Relaxed structures: amorphous SiO2/HfO2 with an oxide layer of 75% Y and 25% Zr

Each slab has the added oxide between SiO2 below and HfO2 above. Learned potentials melted, quenched and relaxed it. DFT then relaxed only its middle, for up to 12 steps.

A slab (Hf24O109Si24Y6Zr2), relaxed in r2SCAN:
165
Lattice="10.5 0 0 0 10.5 0 0 0 29" pbc="T T F"
O 0.8 4.905 5.135
O 2.121 7.28 5.119
O 3.674 9.359 5.424
O 4.831 1.484 5.528
O 0.813 2.128 5.48
O 10.127 7.461 5.49
O 3.021 3.514 5.596
Si 0.868 6.426 5.702
O 6.137 9.443 5.759
Si 1.425 3.586 5.883
O 0.05 10.174 5.893
Si 4.831 10.38 6.003
Si 3.241 7.932 6.091
Si 4.372 2.923 6.284
O 5.405 4.219 6.269
O 4.287 6.705 6.275
Si 9.913 8.779 6.443
O 6.742 6.724 6.511
Si 0.687 0.964 6.63
O 8.355 8.876 6.673
Si 6.857 8.357 6.755
Si 5.452 5.758 6.882
O 1.055 6.288 7.321
O 2.126 0.716 7.373
O 1.073 3.748 7.459
O 2.691 8.242 7.608
O 4.603 10.493 7.595
O 4.023 2.496 7.827
O 10.264 1.556 7.854
O 0.096 8.623 7.906
Si 3.498 0.993 8.225
Si 1.317 7.613 8.211
O 6.269 8.581 8.241
O 5.309 5.519 8.489
Si 0.381 2.865 8.613
O 9.532 3.558 9.232
O 7.748 5.4 9.48
O 1.554 7.298 9.749
O 3.289 0.679 9.771
Si 6.188 5.694 9.814
Si 6.415 8.626 9.846
O 1.291 2.619 9.937
Si 8.828 4.511 10.312
O 6.094 7.174 10.439
O 7.876 9.111 10.39
O 5.236 9.555 10.391
O 5.62 4.702 10.927
O 9.997 5.459 10.928
Si 3.874 10.197 10.898
O 0.049 9.112 10.956
Si 1.401 8.205 11.055
O 2.735 9.091 11.305
Si 1.652 2.5 11.547
Si 9.005 8.909 11.536
O 3.255 2.874 11.629
O 7.987 3.835 11.553
O 4.386 0.574 12.169
O 1.358 1.075 12.21
Si 6.508 4.22 12.201
O 8.918 7.405 12.186
Si 10.128 6.328 12.278
O 1.062 7.194 12.295
O 0.976 3.68 12.458
Si 4.252 2.181 12.673
O 5.692 2.915 12.718
O 8.966 9.892 12.791
O 6.615 5.38 13.311
O 10.109 5.471 13.637
Y 0.835 10.069 13.693
Si 0.764 4.334 13.936
O 3.671 1.895 14.14
O 6.318 8.76 14.088
O 6.587 0.91 14.334
O 2.732 9.113 14.3
Y 4.619 10.156 14.332
O 2.074 5.035 14.619
Zr 7.932 10.059 14.611
Zr 6.532 6.816 14.748
O 9.849 0.531 14.872
O 0.431 3.184 15.021
Y 2.458 7.188 15.371
O 0.441 8.238 15.386
O 8.325 8.016 15.479
O 4.715 6.834 15.619
Y 2.708 2.997 15.829
Y 6.31 2.223 16.15
O 8.323 3.191 16.221
O 4.682 3.661 16.174
O 4.734 0.427 16.317
Hf 9.851 1.926 16.283
O 7.078 5.689 16.261
Si 9.715 7.7 16.297
O 7.966 0.468 16.549
O 1.428 1.339 16.696
O 9.96 6.109 16.676
Y 5.069 5.387 17.415
O 2.281 6.673 17.555
Hf 8.296 4.924 17.68
O 9.616 8.567 17.754
O 2.499 3.985 17.931
O 2.86 9.26 17.915
O 10.094 3.61 17.975
O 6.575 3.747 18.005
O 6.369 9.034 18.092
Hf 4.678 10.274 18.134
O 9.914 0.848 18.205
Hf 0.919 5.325 18.349
Hf 1.468 0.257 18.383
O 6.18 1.112 18.507
Hf 8.003 10.379 18.451
O 3.357 1.213 18.744
O 7.004 6.238 18.745
O 9.54 5.994 19.085
O 4.483 6.71 19.244
Hf 2.834 7.818 19.39
Hf 2.8 2.925 19.621
Hf 6.216 7.738 19.632
Hf 9.879 2.488 19.676
Hf 6.549 2.731 19.679
Hf 9.97 7.806 19.669
O 8.171 1.33 19.894
O 1.193 1.561 19.877
O 1.25 6.689 19.863
O 1.059 9.232 19.923
O 8.166 8.918 20.049
O 4.668 3.638 20.066
O 8.218 3.861 20.073
O 1.072 4.047 20.113
O 4.555 9.177 20.066
O 2.882 2.734 21.743
O 6.379 2.736 21.745
O 9.881 2.731 21.747
O 2.881 7.982 21.759
O 6.379 7.984 21.759
O 9.88 7.98 21.757
O 2.881 0.008 21.946
O 6.384 0.009 21.948
O 2.881 5.261 21.943
O 6.386 5.26 21.948
O 9.883 5.258 21.944
O 9.882 0.003 21.951
Hf 1.132 4.146 22.229
Hf 4.632 4.148 22.229
Hf 8.134 4.146 22.232
Hf 1.133 9.394 22.242
Hf 4.632 9.396 22.242
Hf 8.13 9.394 22.244
Hf 2.883 1.485 23.328
Hf 6.382 1.484 23.329
Hf 9.883 1.48 23.331
Hf 2.882 6.727 23.338
Hf 6.384 6.729 23.34
Hf 9.883 6.726 23.338
O 1.135 2.775 23.699
O 4.628 2.776 23.699
O 8.128 2.773 23.701
O 1.132 8.022 23.714
O 4.631 8.022 23.714
O 8.127 8.02 23.715
O 1.133 0.336 23.76
O 4.632 0.337 23.759
O 8.132 0.335 23.764
O 1.131 5.58 23.759
O 4.632 5.581 23.758
O 8.137 5.58 23.762

A slab (Hf24O109Si24Y6Zr2), relaxed in r2SCAN:
165
Lattice="10.5 0 0 0 10.5 0 0 0 29" pbc="T T F"
O 8.537 1.519 5.229
O 7.318 6.586 5.331
O 7.627 9.33 5.266
O 8.149 4.062 5.504
O 9.685 7.836 5.461
O 0.241 3.421 5.572
O 1.026 5.926 5.736
Si 9.214 2.897 5.888
O 5.529 4.662 5.876
Si 8.112 7.9 5.896
Si 7.677 0.293 5.96
O 2.837 4.144 6.123
Si 7.079 5.138 6.066
Si 0.442 7.311 6.314
O 6.146 0.677 6.394
Si 1.261 4.443 6.373
O 1.574 8.473 6.58
Si 4.309 4.074 6.802
O 4.557 2.524 7.114
O 8.451 0.153 7.378
O 9.367 2.627 7.486
O 7.882 7.853 7.517
Si 5.653 1.527 7.713
O 7.405 5.312 7.658
O 10.353 6.924 7.765
O 3.285 7.091 7.878
O 0.984 4.418 7.993
Si 2.449 8.462 7.964
Si 8.473 1.536 8.246
O 4.376 4.827 8.236
O 7.002 2.208 8.316
O 3.362 9.729 8.311
Si 7.291 6.694 8.506
O 5.745 7.101 8.654
Si 4.351 6.326 8.812
O 5.31 0.582 8.955
Si 0.131 7.549 9.273
O 1.524 8.356 9.265
Si 0.634 4.61 9.59
Si 4.147 10.219 9.617
O 8.917 0.886 9.678
O 9.68 3.966 9.94
O 9.728 8.739 9.908
O 7.919 6.655 9.984
O 0.456 6.19 10.128
O 3.869 6.416 10.351
O 1.882 4.034 10.468
O 4.564 8.942 10.483
Si 8.801 9.972 10.479
O 3.374 0.676 10.634
O 7.367 9.207 10.557
O 7.267 3.35 11.13
Si 7.489 7.685 11.217
Si 8.875 3.665 11.339
O 4.484 3.945 11.287
Si 4.461 7.573 11.325
Si 2.898 3.807 11.743
O 6 7.301 11.764
O 9.772 2.43 11.933
Si 5.852 3.303 11.98
O 9.148 10.392 12.024
Si 3.844 1.143 12.129
O 5.379 1.735 12.144
O 2.755 2.317 12.389
O 9.016 4.853 12.405
O 8.502 7.67 12.418
O 3.582 7.683 12.649
Si 9.429 1.256 12.966
O 2.465 4.723 12.997
Y 1.614 6.752 13.066
O 3.705 10.484 13.218
O 6.095 4.126 13.355
O 8.082 1.797 13.729
O 10.469 0.612 13.991
Y 9.211 8.903 14.036
O 0.998 8.561 14.113
Y 5.232 8.898 14.083
Hf 9.083 4.908 14.381
O 7.174 9.994 14.51
O 9.844 6.64 14.648
O 5.872 6.934 14.674
Y 2.004 10.491 14.739
O 0.093 3.852 14.862
Si 7.303 1.066 15.009
Zr 5.795 5.109 15.065
O 1.853 6.147 15.084
Hf 2.033 4.035 15.288
O 5.886 1.743 15.357
O 2.608 2.064 15.421
O 4.044 9.324 15.705
O 3.983 4.726 15.822
O 7.691 4.88 15.889
Hf 0.836 7.592 16.067
O 9.525 8.739 16.162
O 8.306 1.232 16.264
O 1.776 9.298 16.633
Y 4.288 1.844 16.754
O 1.871 4.12 17.316
O 2.29 6.976 17.624
Hf 3.553 8.742 17.586
O 4.796 6.986 17.794
O 10.315 6.999 17.816
O 4.751 3.627 17.909
O 4.604 0.018 17.959
O 10.31 0.106 17.999
O 9.798 3.4 17.962
Hf 3.496 5.282 17.993
Y 8.781 5.378 17.976
Hf 8.903 1.58 18.102
Zr 9.088 8.837 18.096
O 7.653 7.421 18.328
O 7.768 10.223 18.73
O 7.091 2.098 18.811
O 2.042 1.842 19.04
Hf 0.9 3.526 19.26
O 7.176 5.095 19.299
O 2.266 8.967 19.293
Hf 5.948 0.18 19.427
Hf 6.057 6.927 19.39
Hf 1.075 7.002 19.448
Hf 1.115 0.163 19.489
Hf 5.921 3.538 19.496
O 2.163 5.227 19.561
O 4.73 5.345 19.869
O 10.157 5.365 19.864
O 10.186 8.686 19.89
O 5.212 8.777 19.861
O 4.864 1.801 20.005
O 10.104 1.788 19.958
O 6.066 0.056 21.546
O 6.069 3.546 21.548
O 0.821 0.048 21.57
O 0.821 3.541 21.569
O 0.82 7.045 21.571
O 6.067 7.05 21.55
O 3.537 0.049 21.75
O 3.537 7.049 21.748
O 8.793 0.045 21.754
O 3.539 3.548 21.752
O 8.794 3.542 21.756
O 8.794 7.046 21.759
Hf 4.656 1.799 22.031
Hf 4.655 5.299 22.032
Hf 4.654 8.8 22.029
Hf 9.911 1.794 22.051
Hf 9.909 5.294 22.053
Hf 9.91 8.797 22.053
Hf 7.317 0.048 23.135
Hf 7.316 3.544 23.137
Hf 7.317 7.047 23.138
Hf 2.076 0.047 23.151
Hf 2.076 3.545 23.151
Hf 2.076 7.047 23.151
O 0.78 1.798 23.528
O 6.024 1.803 23.507
O 0.779 5.296 23.527
O 6.023 5.301 23.505
O 0.78 8.798 23.528
O 6.024 8.806 23.5
O 3.225 1.796 23.568
O 8.466 1.793 23.57
O 3.223 5.298 23.566
O 8.463 5.294 23.569
O 3.224 8.797 23.567
O 8.464 8.797 23.571

A slab (Hf24O109Si24Y6Zr2), relaxed in r2SCAN:
165
Lattice="10.5 0 0 0 10.5 0 0 0 29" pbc="T T F"
O 0.289 7.352 5.171
O 8.168 8.371 5.17
O 7.539 0.433 5.33
O 5.524 9.154 5.301
O 8.546 5.795 5.379
O 2.95 8.216 5.376
O 7.878 3.098 5.705
Si 9.219 7.242 5.704
Si 7.068 9.426 5.771
O 3.415 0.221 6.032
Si 4.06 9.236 6.031
O 9.895 1.526 6.098
O 10.325 4.081 6.076
Si 1.636 7.568 6.098
Si 8.265 1.59 6.207
O 1.94 2.366 6.225
Si 8.732 4.411 6.198
Si 0.412 2.685 6.641
O 2.099 6.208 6.871
Si 2.875 1.327 7.076
O 9.375 7.399 7.322
O 1.203 8.597 7.288
O 7.112 9.356 7.404
O 4.313 8.902 7.582
O 4.19 2.051 7.722
O 8.316 4.594 7.742
O 7.849 1.303 7.786
O 9.588 9.929 8.035
Si 10.303 8.498 8.085
O 1.874 0.763 8.266
O 0.317 2.795 8.27
O 5.764 4.244 8.271
O 3.12 4.274 8.296
Si 2.657 5.803 8.345
Si 8.041 10.284 8.371
Si 4.426 3.384 8.624
O 3.954 6.67 8.801
Si 7.207 4.584 8.913
Si 4.079 8.273 9.083
Si 1.002 1.715 9.259
O 1.384 5.849 9.332
O 7.239 6.066 9.608
O 10.432 8.039 9.619
O 7.759 10.058 9.919
O 2.774 8.516 10.049
O 0.122 0.657 10.1
O 7.494 3.526 10.136
O 5.256 8.855 10.059
O 4.453 3.244 10.223
Si 0.432 6.661 10.333
O 1.794 2.584 10.38
O 9.621 5.809 10.742
O 5.047 0.898 10.943
Si 8.083 6.299 10.98
O 8.117 7.838 11.439
Si 7.974 9.447 11.405
Si 5.151 9.84 11.371
Si 4.707 2.357 11.524
Si 0.262 0.14 11.622
O 1.262 7.036 11.65
Si 2.489 8.351 11.688
Si 7.402 3.654 11.769
Si 1.769 2.667 11.998
O 1.307 9.489 11.992
O 7.457 5.277 12.092
O 9.248 10.22 12.059
O 3.813 9.557 12.223
O 6.577 9.748 12.191
O 5.991 2.984 12.316
O 0.75 1.455 12.48
O 3.35 2.375 12.475
O 8.63 2.982 12.542
O 1.296 4.031 12.695
O 3.238 7.357 12.798
Hf 2.016 5.937 13.691
Zr 9.662 3.889 14.068
O 0.059 5.697 14.382
O 9.299 8.914 14.372
O 5.554 8.283 14.619
Y 3.502 9.116 14.562
O 1.951 0.354 14.871
O 2.971 4.845 14.939
O 1.733 7.576 14.888
Y 10.279 0.343 14.995
O 0.219 2.58 15.002
Zr 7.32 8.565 15.235
Y 2.575 2.417 15.303
O 8.108 3.85 15.291
O 8.269 6.775 15.325
Hf 10.254 7.52 15.439
O 7.808 0.209 15.846
Y 6.6 2.261 15.82
O 4.633 2.939 15.793
O 4.594 10.454 15.961
O 0.236 9.268 16.512
Y 4.276 4.806 16.937
Y 7.935 5.395 17.008
O 2.107 3.409 17.307
O 7.622 8.43 17.287
O 5.908 6.306 17.361
O 10.084 6.582 17.383
O 9.759 1.162 17.584
O 6.172 1.217 17.715
O 6.641 3.698 17.678
O 2.534 6.052 17.685
O 2.574 0.763 17.832
Hf 4.502 10.41 17.869
Hf 7.84 10.371 17.905
O 9.49 4.048 18.052
Hf 0.87 4.914 18.056
Hf 0.758 10.287 18.128
O 3.974 8.513 18.16
O 4.257 3.642 18.936
Hf 6.092 7.545 18.91
O 6.186 9.561 18.918
O 9.358 9.534 18.992
Hf 2.644 2.438 19.129
O 1.207 8.676 19.143
Hf 9.755 2.438 19.19
Hf 5.988 2.58 19.185
Hf 2.749 7.34 19.166
Hf 9.755 7.619 19.181
O 7.936 6.664 19.502
O 7.927 1.529 19.606
O 1.014 3.639 19.582
O 0.86 1.158 19.712
O 4.401 1.206 19.658
O 0.839 6.272 19.686
O 4.508 6.503 19.753
O 2.683 2.406 21.335
O 6.179 2.402 21.334
O 9.683 2.4 21.333
O 2.675 7.654 21.329
O 6.182 7.651 21.331
O 9.685 7.651 21.331
O 2.681 5.127 21.524
O 6.183 5.126 21.525
O 9.682 5.122 21.52
O 2.683 10.379 21.526
O 6.182 10.375 21.523
O 9.682 10.375 21.522
Hf 0.933 0.995 21.816
Hf 4.433 0.996 21.817
Hf 7.933 0.993 21.816
Hf 0.931 6.245 21.813
Hf 4.432 6.243 21.813
Hf 7.934 6.242 21.814
Hf 2.681 3.66 22.918
Hf 6.182 3.658 22.916
Hf 9.682 3.659 22.916
Hf 2.68 8.908 22.914
Hf 6.181 8.908 22.913
Hf 9.682 8.907 22.914
O 0.932 2.368 23.289
O 4.433 2.368 23.29
O 7.931 2.367 23.285
O 0.93 4.809 23.343
O 4.431 4.81 23.343
O 7.933 4.809 23.343
O 0.931 7.616 23.287
O 4.428 7.618 23.28
O 7.934 7.617 23.283
O 0.931 10.059 23.343
O 4.432 10.058 23.343
O 7.931 10.058 23.342

A slab (Hf24O109Si24Y6Zr2), relaxed in r2SCAN:
165
Lattice="10.5 0 0 0 10.5 0 0 0 29" pbc="T T F"
O 8.62 4.161 5.123
O 5.714 4.137 5.315
O 0.747 5.16 5.281
O 2.702 7.331 5.408
O 5.277 7.773 5.595
O 3.892 2.138 5.743
O 7.341 6.293 5.732
Si 7.195 4.681 5.793
Si 10.064 4.243 5.943
O 3.81 9.864 5.92
O 3.202 4.806 6.031
Si 2.022 5.938 5.998
Si 4.367 3.67 6.166
Si 3.845 8.242 6.163
O 0.061 2.708 6.292
Si 6.628 7.547 6.449
O 7.486 8.92 6.381
O 9.301 0.423 6.561
Si 3.911 0.792 6.701
Si 8.727 9.537 7.212
O 7.202 4.192 7.331
O 9.757 8.275 7.294
Si 9.943 1.676 7.416
O 9.688 4.899 7.394
O 1.394 6.51 7.38
O 2.667 0.768 7.712
O 5.21 1.019 7.697
O 4.679 3.568 7.755
O 3.847 7.892 7.767
O 6.277 7.185 8.016
Si 0.535 7.675 8.101
Si 8.517 4.153 8.251
O 1.433 8.998 8.345
O 8.979 2.593 8.368
O 0.371 0.977 8.547
Si 1.675 0.043 8.749
Si 5.148 2.332 8.684
O 8.257 10.079 8.663
Si 4.896 7.31 8.873
O 10.498 6.729 9.312
O 1.648 4.254 9.491
O 6.472 2.319 9.62
O 8.29 4.976 9.588
O 4.626 5.939 9.624
O 3.82 2.42 9.707
Si 0.846 5.568 10.094
O 5.06 8.387 10.065
Si 8.396 10.167 10.265
O 1.862 0.07 10.379
Si 2.737 3.419 10.424
O 1.976 6.504 10.751
O 9.401 8.963 10.759
O 8.901 1.008 10.932
O 6.908 9.995 10.944
O 6.059 4.317 11.093
Si 4.856 5.362 11.136
Si 6.785 2.88 11.155
Si 8.682 4.914 11.166
O 10.326 4.948 11.218
O 4.305 0.023 11.293
O 3.548 4.47 11.342
Si 5.455 9.359 11.272
O 8.298 3.378 11.58
O 2.062 2.642 11.657
Si 2.773 10.137 11.703
O 2.715 8.542 11.944
Y 0.221 1.505 12.018
O 7.993 6.053 12.027
Si 1.779 7.244 12.168
O 6.183 1.957 12.313
O 5.075 6.397 12.347
Si 9.713 8.836 12.374
O 0.277 7.662 12.507
O 5.63 8.922 12.84
O 2.374 0.429 13.035
O 10.274 10.163 13.039
O 8.264 8.637 13.076
Y 4.07 2.168 13.291
O 2.148 6.123 13.261
Y 7.2 0.244 13.437
Zr 6.906 7.107 13.365
O 10.365 2.685 13.757
O 4.344 4.244 13.951
Y 1.337 4.274 14.314
Zr 3.898 6.064 14.392
O 5.291 0.642 14.594
O 2.933 8.267 14.746
O 2.596 2.627 14.87
O 7.952 6.557 14.93
O 5.406 7.213 14.936
O 8.065 1.316 15.162
Hf 4.693 9.216 15.181
O 10.19 8.498 15.293
O 6.942 9.325 15.264
Hf 1.395 9.527 15.358
Hf 9.745 2.249 15.612
O 10.254 4.25 15.784
O 2.734 5.425 15.943
O 3.183 10.47 15.919
Hf 8.446 8.146 15.973
O 0.714 0.961 16.057
Hf 2.813 1.764 16.586
Y 6.642 0.589 16.751
O 5.114 9.229 17.227
O 4.712 2.24 17.315
O 1.371 9.013 17.28
O 8.722 2.782 17.435
O 1.698 3.375 17.491
O 8.255 9.633 17.594
Y 9.695 5.001 17.681
O 8.557 6.95 17.751
Hf 2.679 5.268 17.908
O 0.988 5.941 18.347
O 4.162 6.52 18.433
O 2.414 1.072 18.627
Hf 4.719 8.285 18.95
Hf 1.318 9.867 18.948
O 6.715 1.244 18.974
Hf 8.408 8.38 19.099
O 10.349 1.116 19.22
Hf 5.209 2.607 19.235
Hf 8.571 2.117 19.273
Hf 1.313 2.615 19.275
O 3.217 3.733 19.585
O 10.024 3.71 19.628
O 6.697 3.761 19.637
O 6.554 8.791 19.701
O 10.153 9.026 19.745
O 3.097 9.169 19.683
O 1.389 2.544 21.335
O 4.888 2.549 21.332
O 8.396 2.544 21.335
O 1.393 7.793 21.343
O 4.891 7.798 21.34
O 8.4 7.792 21.343
O 1.391 5.072 21.536
O 4.892 5.076 21.528
O 8.393 5.072 21.532
O 1.388 10.321 21.538
O 4.89 10.323 21.532
O 8.393 10.319 21.537
Hf 3.142 3.961 21.816
Hf 6.641 3.962 21.816
Hf 10.142 3.959 21.82
Hf 3.139 9.21 21.825
Hf 6.64 9.21 21.824
Hf 10.142 9.207 21.829
Hf 1.389 1.298 22.923
Hf 4.889 1.299 22.917
Hf 8.39 1.296 22.921
Hf 1.392 6.544 22.927
Hf 4.893 6.545 22.922
Hf 8.395 6.543 22.926
O 3.14 0.153 23.347
O 6.638 0.152 23.345
O 3.139 2.594 23.291
O 6.638 2.593 23.287
O 10.14 2.592 23.296
O 3.145 5.399 23.344
O 6.642 5.399 23.343
O 10.141 5.397 23.348
O 3.14 7.841 23.299
O 6.643 7.841 23.296
O 10.145 7.84 23.305
O 10.138 0.151 23.351

A slab (Hf24O109Si24Y6Zr2), relaxed in r2SCAN:
165
Lattice="10.5 0 0 0 10.5 0 0 0 29" pbc="T T F"
O 6.755 5.609 5.243
O 3.919 6.022 5.233
O 10.026 8.776 5.249
O 9.316 6.219 5.25
O 8.464 3.611 5.417
O 1.366 6.71 5.416
O 8.96 0.891 5.632
Si 8.218 5.173 5.816
Si 10.4 7.28 5.817
O 2.693 2.35 5.93
Si 5.292 5.45 5.917
O 5.055 3.831 5.984
O 0.951 0.298 6.097
Si 9.948 10.167 6.1
Si 8.991 2.382 6.336
Si 2.692 6.386 6.267
O 4.995 1.237 6.624
Si 4.161 2.634 6.602
O 0.071 2.704 6.609
Si 1.38 1.749 6.695
O 3.12 7.67 7.161
O 5.299 9.043 7.236
O 5.401 6.365 7.283
O 2.547 5.173 7.36
O 8.339 5.241 7.435
O 10.437 7.407 7.448
O 9.418 9.768 7.598
O 8.08 2.36 7.69
Si 5.199 0.071 7.75
Si 4.609 7.704 7.819
O 3.86 3.095 8.124
O 1.715 1.569 8.259
Si 9.597 8.398 8.448
O 6.625 0.3 8.458
O 3.906 0.121 8.729
Si 3.162 4.442 8.688
O 8.208 7.57 8.717
Si 8.342 5.941 8.876
Si 7.624 1.471 8.992
Si 2.665 0.888 9.418
O 4.343 7.755 9.404
O 1.773 4.191 9.526
O 4.404 4.997 9.533
O 9.858 5.631 9.538
O 8.966 0.858 9.567
O 7.018 5.608 9.74
O 10.167 8.983 9.847
O 6.915 2.316 10.231
Si 0.844 5.337 10.232
O 2.069 6.493 10.268
O 2.042 10.174 10.347
O 3.236 1.962 10.492
Si 5.635 5.303 10.508
Si 3.54 7.122 10.667
Si 9.524 10.307 10.656
O 4.858 6.409 11.431
O 8.247 9.675 11.44
O 10.435 0.673 11.621
O 6.217 4.363 11.683
O 0.427 4.905 11.72
Si 6.571 2.734 11.79
O 3.116 8.141 11.815
Si 2.543 9.654 11.806
Si 3.654 1.626 12.048
O 3.933 10.478 12.11
O 5.148 2.172 12.305
O 9.07 7.329 12.558
Si 8.419 8.781 12.795
O 2.47 1.985 13.02
O 7.634 2.61 12.955
Y 7.292 6.148 13.051
O 1.618 9.63 13.118
O 6.877 8.356 13.235
Si 0.056 4.887 13.285
Y 0.471 1.123 13.57
O 8.996 4.87 13.698
O 9.197 9.691 13.883
O 0.599 3.506 13.984
O 1.005 5.938 14.104
Y 5.161 9.413 14.15
Y 1.8 7.968 14.609
O 4.071 0.616 14.808
O 6.606 5.315 14.848
O 3.959 7.732 14.771
Zr 8.034 3.332 14.937
O 3.817 4.114 14.888
O 9.268 1.791 15.09
Hf 1.939 4.298 15.328
Hf 4.32 2.203 15.729
O 6.359 2.481 15.681
O 6.529 9.755 15.805
Y 4.882 5.961 15.923
O 0.781 9.441 15.902
Y 8.795 10.265 15.892
O 2.252 2.542 16.314
O 2.38 5.962 16.36
O 8.226 3.755 17.11
O 8.22 8.527 17.382
O 4.889 1.258 17.508
O 5.102 4.119 17.494
O 0.483 4.237 17.641
O 5.288 7.652 17.579
O 10.222 0.732 17.701
Hf 6.47 9.368 17.75
O 7.524 0.756 17.75
Hf 6.671 2.631 17.821
O 10.481 7.605 17.785
Hf 0.987 9.442 17.874
Hf 1.193 2.258 18.079
Zr 1.314 6.17 18.129
O 2.457 8.122 18.31
O 2.263 0.441 18.406
Hf 9.2 4.297 19.045
O 2.836 2.788 19.147
O 8.138 5.954 19.055
Hf 3.983 0.977 19.247
O 2.945 5.816 19.209
Hf 4.169 7.584 19.227
Hf 8.956 7.754 19.182
Hf 8.907 0.704 19.327
Hf 4.258 4.304 19.3
O 8.007 2.635 19.422
O 4.944 9.577 19.479
O 7.748 9.466 19.602
O 0.022 2.475 19.705
O 5.378 2.524 19.708
O 10.397 9.512 19.667
O 0.093 5.888 19.752
O 5.346 5.984 19.792
O 4.104 0.753 21.373
O 9.355 0.758 21.371
O 4.108 4.254 21.374
O 9.358 4.259 21.373
O 4.11 7.759 21.377
O 9.361 7.751 21.374
O 1.379 0.752 21.567
O 6.629 0.754 21.57
O 1.383 4.254 21.569
O 6.633 4.255 21.568
O 1.388 7.753 21.568
O 6.635 7.752 21.57
Hf 0.265 2.504 21.855
Hf 5.515 2.504 21.857
Hf 0.267 6.004 21.858
Hf 5.519 6.003 21.858
Hf 0.268 9.501 21.854
Hf 5.516 9.502 21.858
Hf 2.85 0.752 22.956
Hf 8.1 0.754 22.955
Hf 2.851 4.251 22.958
Hf 8.102 4.254 22.957
Hf 2.854 7.752 22.959
Hf 8.104 7.752 22.958
O 4.142 2.503 23.326
O 9.392 2.506 23.323
O 4.145 6.001 23.327
O 9.396 6.003 23.329
O 4.145 9.504 23.331
O 9.394 9.505 23.322
O 1.701 2.501 23.384
O 6.952 2.505 23.385
O 1.704 6.003 23.387
O 6.955 6.003 23.387
O 1.703 9.501 23.383
O 6.954 9.502 23.384

A slab (Hf24O109Si24Y6Zr2), relaxed in r2SCAN:
165
Lattice="10.5 0 0 0 10.5 0 0 0 29" pbc="T T F"
O 10.09 9.16 5.126
O 9.346 1.275 5.21
O 10.116 6.56 5.195
O 9.196 4.045 5.341
O 2.081 8.043 5.435
Si 0.441 7.893 5.707
O 7.469 5.895 5.876
Si 9.2 10.285 5.901
Si 9.087 5.543 5.987
O 4.703 9.292 6.025
O 7.614 9.796 5.998
Si 9.341 2.633 6.13
O 5.853 1.203 6.192
O 4.55 5.86 6.182
Si 3.198 8.731 6.507
Si 6.062 10.117 6.537
Si 6.083 5.442 6.649
O 5.995 3.833 6.653
O 0.166 2.857 7.033
Si 6.465 2.39 7.135
O 8.076 2.392 7.11
O 2.293 9.936 7.101
O 0.282 7.858 7.348
O 10.027 10.475 7.307
O 1.754 5.787 7.45
Si 3.392 6.002 7.383
O 9.614 5.577 7.563
O 3.493 7.612 7.66
Si 1.002 10.329 8.001
O 6.267 6.156 8.092
Si 0.398 6.431 8.159
O 6.15 9.936 8.153
O 3.85 4.76 8.353
O 1.461 1.271 8.582
Si 0.568 2.601 8.575
O 6.029 2.026 8.652
Si 6.23 0.533 9.339
Si 5.145 5.803 9.299
O 0.944 9.395 9.346
O 9.734 2.213 9.437
O 1.263 3.775 9.431
O 0.382 6.238 9.75
O 5.028 7.351 9.939
O 7.651 0.667 10.088
O 5.154 10.265 10.308
Si 1.374 5.037 10.419
Si 8.6 1.931 10.537
O 5.75 4.9 10.454
O 2.838 5.641 10.576
O 7.734 3.277 10.692
Si 4.707 8.749 10.715
O 3.089 8.709 10.844
Si 1.553 9.301 10.832
O 1.579 0.272 11.505
Si 6.932 4.438 11.473
O 0.837 8.163 11.717
O 9.169 1.521 11.991
O 0.803 5.019 11.974
O 7.918 5.598 11.979
O 5.299 8.588 12.228
Y 2.605 6.696 12.411
Y 9.705 6.798 12.366
O 6.069 3.729 12.703
Si 1.783 0.821 13.013
O 1.023 2.279 13.239
O 3.287 1.078 13.45
O 8.998 8.327 13.701
O 3.301 8.301 13.843
Si 4.912 8.576 13.795
Zr 9.571 1.835 13.879
O 3.209 5.214 13.935
O 0.899 6.704 14.034
O 0.997 10.291 14.034
O 8.149 3.195 14.17
Si 6.561 3.406 14.196
Y 1.373 4.242 14.247
O 5.669 7.191 14.303
O 5.3 9.897 14.652
O 8.653 0.378 14.785
O 5.882 2.135 14.997
Hf 1.52 8.494 14.954
O 6.173 4.757 15.116
Si 8.738 8.074 15.235
Si 6.624 6.336 15.317
O 8.227 6.478 15.318
Y 3.712 1.105 15.477
Zr 6.957 0.284 15.587
O 10.348 2.969 15.616
Y 3.941 5.471 15.895
O 7.428 8.805 15.935
O 2.949 3.414 16.029
O 2.744 9.722 16.105
O 10.105 8.265 16.156
O 2.555 7.171 16.351
O 5.93 6.652 16.743
O 7.352 1.189 17.339
Hf 10.201 2.937 17.563
O 4.535 1.737 17.688
O 1.426 1.784 17.692
Hf 2.921 8.557 17.817
O 4.848 9.592 17.763
O 8.182 3.799 17.936
O 4.75 4.319 17.897
O 1.121 4.351 17.877
O 1.109 9.659 17.957
Hf 6.308 2.786 18.143
Hf 2.921 3.072 18.12
Hf 6.29 8.169 18.151
Hf 10.15 8.302 18.299
O 8.201 8.823 18.294
O 4.29 7.221 18.691
O 9.632 6.415 18.838
O 1.48 7.313 18.866
O 9.874 1.51 19.031
Y 8.111 0.245 19.386
Hf 4.617 0.352 19.447
Hf 1.173 0.511 19.409
O 6.706 6.574 19.367
Hf 8.2 5.164 19.461
Hf 1.005 5.525 19.484
Hf 4.857 5.559 19.507
O 6.271 1.582 19.675
O 2.943 1.675 19.7
O 2.916 4.552 19.802
O 2.959 9.582 19.82
O 6.399 4.124 19.91
O 6.212 9.416 19.925
O 9.949 4.195 20.002
O 10.062 9.503 19.976
O 1.162 0.165 21.595
O 4.673 0.16 21.599
O 8.173 0.165 21.597
O 1.156 5.413 21.592
O 4.672 5.41 21.594
O 8.161 5.415 21.595
O 1.162 2.889 21.786
O 4.665 2.884 21.784
O 8.162 2.888 21.788
O 1.167 8.14 21.782
O 4.67 8.137 21.787
O 8.168 8.138 21.792
Hf 2.913 4.003 22.073
Hf 6.414 4.007 22.078
Hf 9.911 4.008 22.076
Hf 2.918 9.256 22.079
Hf 6.421 9.255 22.081
Hf 9.918 9.26 22.079
Hf 1.163 1.423 23.177
Hf 4.666 1.422 23.178
Hf 8.165 1.422 23.178
Hf 1.164 6.673 23.172
Hf 4.667 6.67 23.176
Hf 8.167 6.67 23.18
O 2.915 0.131 23.546
O 2.914 5.38 23.538
O 9.912 5.381 23.548
O 6.422 0.132 23.55
O 9.918 0.132 23.553
O 2.914 2.572 23.604
O 6.411 2.573 23.607
O 9.913 2.574 23.605
O 6.416 5.38 23.552
O 2.915 7.82 23.604
O 6.415 7.822 23.609
O 9.921 7.823 23.605
